Relaxed structures: C2/m HgCdO2(11-1) on I-42d CuInSe2(110)

4 cells of HgCdO2(11-1) on 2 of CuInSe2(110), with [1-10] along [1-11]; the film is strained by +3.7% and −0.5% in the plane and −1.2% along its normal. The learned potential PET-MAD placed the film on the substrate, for up to three pairs of terminations. DFT then relaxed up to 6 Å on each side of the interface, with the rest of the substrate held and the rest of the film rigid, and the same atoms of each slab alone.

The interface (32 Cd, 22 Cu, 32 Hg, 22 In, 64 O and 44 Se atoms), relaxed in r2SCAN+rVV10:
216
Lattice="7.1032 0 0 2.323 13.3781 0 0 0 57.6" pbc="T T F"
Se 2.553 0.927 7.219
Se 7.266 7.616 7.219
Se 4.715 4.078 7.386
Se 2.325 10.767 7.386
Cu 2.667 3.074 8.107
In 5.195 6.515 8.09
Cu 7.38 9.763 8.107
In 2.805 13.204 8.09
Cu 3.309 0.126 9.328
Cu 8.022 6.815 9.328
Se 1.193 4.343 9.431
Se 5.906 11.032 9.431
In 5.916 3.265 9.533
In 3.526 9.954 9.533
Se 5.732 0.689 9.663
Se 3.342 7.378 9.663
Se 2.285 0.762 11.432
Se 6.998 7.451 11.432
Cu 4.705 6.684 11.539
Cu 9.418 13.373 11.539
In 2.359 3.377 11.555
In 7.072 10.066 11.555
Se 4.801 4.273 11.689
Se 2.411 10.962 11.689
Se 5.988 0.937 13.48
Se 3.598 7.626 13.48
In 3.552 0 13.603
Cu 5.908 3.345 13.603
In 1.161 6.689 13.603
Cu 3.518 10.034 13.603
Se 1.099 4.08 13.727
Se 5.812 10.769 13.727
Se 4.65 4.08 15.525
Se 2.26 10.769 15.525
In 0 0 15.649
Cu 2.357 3.345 15.649
In 4.713 6.689 15.649
Cu 7.07 10.034 15.649
Se 2.436 0.937 15.773
Se 7.149 7.626 15.773
Se 1.241 4.282 17.571
Se 5.954 10.971 17.571
Cu 3.552 0 17.695
In 5.908 3.345 17.695
Cu 1.161 6.689 17.695
In 3.518 10.034 17.695
Se 5.845 0.735 17.818
Se 3.455 7.424 17.818
Se 2.294 0.735 19.617
Se 7.007 7.424 19.617
Cu 0 0 19.74
In 2.357 3.345 19.74
Cu 4.713 6.689 19.74
In 7.07 10.034 19.74
Se 4.793 4.282 19.864
Se 2.403 10.971 19.864
Se 5.988 0.937 21.663
Se 3.598 7.626 21.663
In 3.552 0 21.786
Cu 5.908 3.345 21.786
In 1.161 6.689 21.786
Cu 3.518 10.034 21.786
Se 1.099 4.08 21.91
Se 5.812 10.769 21.91
Se 4.672 4.079 23.733
Se 2.216 10.819 23.653
In 4.72 6.68 23.817
Cu 7.057 10.005 23.831
In 7.075 0.05 23.858
Se 2.421 0.949 23.937
Cu 2.362 3.38 23.862
Se 7.166 7.596 23.962
Se 5.921 10.919 25.748
Cu 1.17 6.517 25.797
In 3.45 10.09 25.818
Cu 5.788 13.316 25.827
Se 1.322 4.143 25.894
Se 3.405 7.489 25.932
Se 5.73 0.808 25.979
In 5.95 3.421 25.953
Cu 5.164 6.737 27.265
Cu 2.637 13.293 27.295
In 7.055 9.819 27.82
Se 2.473 0.476 27.919
Se 4.582 4.503 27.883
Se 7.331 7.263 27.87
Se 2.298 11.039 27.948
In 2.295 3.049 28.194
O 7.535 3.134 29.351
O 6.26 9.967 29.832
Hg 0.285 1.269 30.183
O 3.147 3.086 30.278
Hg 6.347 7.996 30.506
Cd 4.794 4.656 30.565
Cd 4.381 11.292 30.629
Hg 3.591 1.163 30.68
Cd 1.192 4.684 30.717
Hg 2.812 7.92 30.726
Cd 8.014 11.298 30.744
O 2.661 9.874 30.76
O 2.979 5.953 30.983
O 2.6 12.817 31.025
O 6.502 6.065 31.12
O 6.199 12.602 31.074
O 4.886 4.288 32.786
O 1.265 4.304 32.907
O 4.408 11.044 32.91
O 7.916 11.024 32.977
Hg 5.227 2.41 33.329
Cd 3.085 5.729 33.325
Cd 2.596 12.477 33.321
Hg 1.648 2.413 33.366
Cd 6.602 5.797 33.361
Hg 4.604 9.131 33.377
Hg 8.193 9.11 33.404
Cd 6.145 12.458 33.358
O 2.027 0.534 33.861
O 5.578 0.539 33.873
O 1.327 7.188 33.851
O 4.814 7.211 33.858
O 3.139 5.38 35.532
O 6.69 5.38 35.532
O 2.525 12.069 35.532
O 6.076 12.069 35.532
Cd 1.959 0.179 36.129
Cd 5.511 0.179 36.129
Hg 3.431 3.525 36.129
Hg 6.982 3.525 36.129
Cd 1.345 6.868 36.129
Cd 4.896 6.868 36.129
Hg 2.816 10.214 36.129
Hg 6.368 10.214 36.129
O 3.717 1.668 36.724
O 7.268 1.668 36.724
O 3.103 8.357 36.724
O 6.654 8.357 36.724
O 1.315 6.381 38.331
O 4.867 6.381 38.331
O 4.252 13.07 38.331
O 7.804 13.07 38.331
Cd 3.687 1.18 38.928
Cd 7.238 1.18 38.928
Hg 1.607 4.527 38.929
Hg 5.158 4.527 38.929
Cd 3.072 7.869 38.928
Cd 6.624 7.869 38.928
Hg 4.544 11.216 38.929
Hg 8.096 11.216 38.929
O 1.893 2.67 39.523
O 5.445 2.67 39.523
O 4.83 9.359 39.523
O 8.382 9.359 39.523
O 3.657 0.694 41.131
O 7.208 0.694 41.131
O 3.043 7.383 41.131
O 6.594 7.383 41.131
Cd 1.863 2.182 41.728
Cd 5.415 2.182 41.728
Hg 3.334 5.529 41.729
Hg 6.886 5.529 41.729
Cd 4.8 8.871 41.728
Cd 8.352 8.871 41.728
Hg 2.72 12.218 41.729
Hg 6.272 12.218 41.729
O 3.621 3.672 42.323
O 7.172 3.672 42.323
O 3.007 10.361 42.323
O 6.558 10.361 42.323
O 1.833 1.696 43.93
O 5.385 1.696 43.93
O 4.77 8.385 43.93
O 8.322 8.385 43.93
Cd 3.591 3.184 44.528
Cd 7.142 3.184 44.528
Hg 1.51 6.53 44.528
Hg 5.062 6.53 44.528
Cd 2.976 9.873 44.528
Cd 6.528 9.873 44.528
Hg 4.448 13.22 44.528
Hg 8 13.22 44.528
O 1.797 4.673 45.122
O 5.348 4.673 45.122
O 4.734 11.362 45.122
O 8.286 11.362 45.122
O 3.58 2.876 46.81
O 7.131 2.876 46.81
O 2.966 9.565 46.81
O 6.517 9.565 46.81
Hg 0.325 0.973 47.239
Hg 3.877 0.973 47.239
Hg 3.263 7.662 47.239
Hg 6.814 7.662 47.239
Cd 1.799 4.317 47.344
Cd 5.35 4.317 47.344
Cd 4.736 11.006 47.344
Cd 8.288 11.006 47.344
O 3.567 5.76 47.67
O 7.118 5.76 47.67
O 2.952 12.449 47.67
O 6.504 12.449 47.67
O 1.849 4.128 49.688
O 5.401 4.128 49.688
O 4.787 10.816 49.688
O 8.338 10.816 49.688
Cd 3.57 5.623 49.933
Cd 7.121 5.623 49.933
Cd 2.955 12.312 49.933
Cd 6.507 12.312 49.933
Hg 2.116 2.184 50.052
Hg 5.668 2.184 50.052
Hg 5.054 8.873 50.052
Hg 8.605 8.873 50.052
O 2.374 0.246 50.341
O 5.925 0.246 50.341
O 1.759 6.935 50.341
O 5.311 6.935 50.341

The strained slab of C2/m HgCdO2(11-1) alone (32 Cd, 32 Hg and 64 O atoms), relaxed in r2SCAN+rVV10:
128
Lattice="7.1032 0 0 2.323 13.3781 0 0 0 33.6" pbc="T T F"
O 3.172 3.156 6.791
O 6.723 3.156 6.791
O 2.558 9.845 6.791
O 6.11 9.845 6.791
Hg 3.429 1.221 7.092
Hg 6.98 1.221 7.092
Hg 2.815 7.91 7.092
Hg 6.366 7.91 7.092
Cd 1.362 4.472 7.196
Cd 4.913 4.472 7.196
Cd 4.3 11.161 7.196
Cd 7.851 11.161 7.196
O 3.083 5.963 7.445
O 6.634 5.963 7.445
O 2.469 12.652 7.445
O 6.021 12.652 7.445
O 1.362 4.342 9.455
O 4.914 4.342 9.455
O 4.3 11.031 9.455
O 7.851 11.031 9.455
Cd 3.132 5.78 9.794
Cd 6.684 5.78 9.794
Cd 2.518 12.47 9.794
Cd 6.07 12.47 9.794
Hg 1.667 2.436 9.89
Hg 5.219 2.436 9.89
Hg 4.604 9.125 9.89
Hg 8.156 9.125 9.89
O 1.964 0.525 10.316
O 5.516 0.525 10.316
O 1.35 7.214 10.316
O 4.902 7.214 10.316
O 3.134 5.416 12.004
O 6.685 5.416 12.004
O 2.519 12.105 12.004
O 6.071 12.105 12.004
Cd 1.954 0.215 12.602
Cd 5.506 0.215 12.602
Hg 3.425 3.562 12.602
Hg 6.977 3.562 12.602
Cd 1.34 6.904 12.602
Cd 4.891 6.904 12.602
Hg 2.811 10.251 12.602
Hg 6.363 10.251 12.602
O 3.712 1.704 13.196
O 7.263 1.704 13.196
O 3.098 8.393 13.196
O 6.649 8.393 13.196
O 1.31 6.417 14.804
O 4.861 6.417 14.804
O 4.247 13.107 14.804
O 7.799 13.107 14.804
Cd 3.682 1.217 15.401
Cd 7.233 1.217 15.401
Hg 1.602 4.563 15.402
Hg 5.153 4.563 15.402
Cd 3.067 7.906 15.401
Cd 6.619 7.906 15.401
Hg 4.539 11.252 15.402
Hg 8.09 11.252 15.402
O 1.888 2.706 15.996
O 5.439 2.706 15.996
O 4.825 9.395 15.996
O 8.377 9.395 15.996
O 3.652 0.73 17.604
O 7.203 0.73 17.604
O 3.038 7.419 17.604
O 6.589 7.419 17.604
Cd 1.858 2.218 18.201
Cd 5.409 2.218 18.201
Hg 3.329 5.565 18.201
Hg 6.881 5.565 18.201
Cd 4.795 8.907 18.201
Cd 8.347 8.907 18.201
Hg 2.715 12.254 18.201
Hg 6.267 12.254 18.201
O 3.616 3.708 18.796
O 7.167 3.708 18.796
O 3.001 10.397 18.796
O 6.553 10.397 18.796
O 1.828 1.732 20.403
O 5.379 1.732 20.403
O 4.765 8.421 20.403
O 8.317 8.421 20.403
Cd 3.586 3.22 21.001
Cd 7.137 3.22 21.001
Hg 1.505 6.567 21.001
Hg 5.057 6.567 21.001
Cd 2.971 9.909 21.001
Cd 6.523 9.909 21.001
Hg 4.443 13.256 21.001
Hg 7.994 13.256 21.001
O 1.792 4.71 21.595
O 5.343 4.71 21.595
O 4.729 11.399 21.595
O 8.281 11.399 21.595
O 3.575 2.912 23.282
O 7.126 2.912 23.282
O 2.96 9.601 23.282
O 6.512 9.601 23.282
Hg 0.32 1.009 23.712
Hg 3.872 1.009 23.712
Hg 3.258 7.698 23.712
Hg 6.809 7.698 23.712
Cd 1.794 4.353 23.817
Cd 5.345 4.353 23.817
Cd 4.731 11.042 23.817
Cd 8.283 11.042 23.817
O 3.562 5.796 24.143
O 7.113 5.796 24.143
O 2.947 12.485 24.143
O 6.499 12.485 24.143
O 1.844 4.164 26.161
O 5.396 4.164 26.161
O 4.782 10.853 26.161
O 8.333 10.853 26.161
Cd 3.565 5.66 26.406
Cd 7.116 5.66 26.406
Cd 2.95 12.349 26.406
Cd 6.502 12.349 26.406
Hg 2.111 2.22 26.525
Hg 5.663 2.22 26.525
Hg 5.049 8.909 26.525
Hg 8.6 8.909 26.525
O 2.369 0.282 26.813
O 5.92 0.282 26.813
O 1.754 6.971 26.813
O 5.306 6.971 26.813
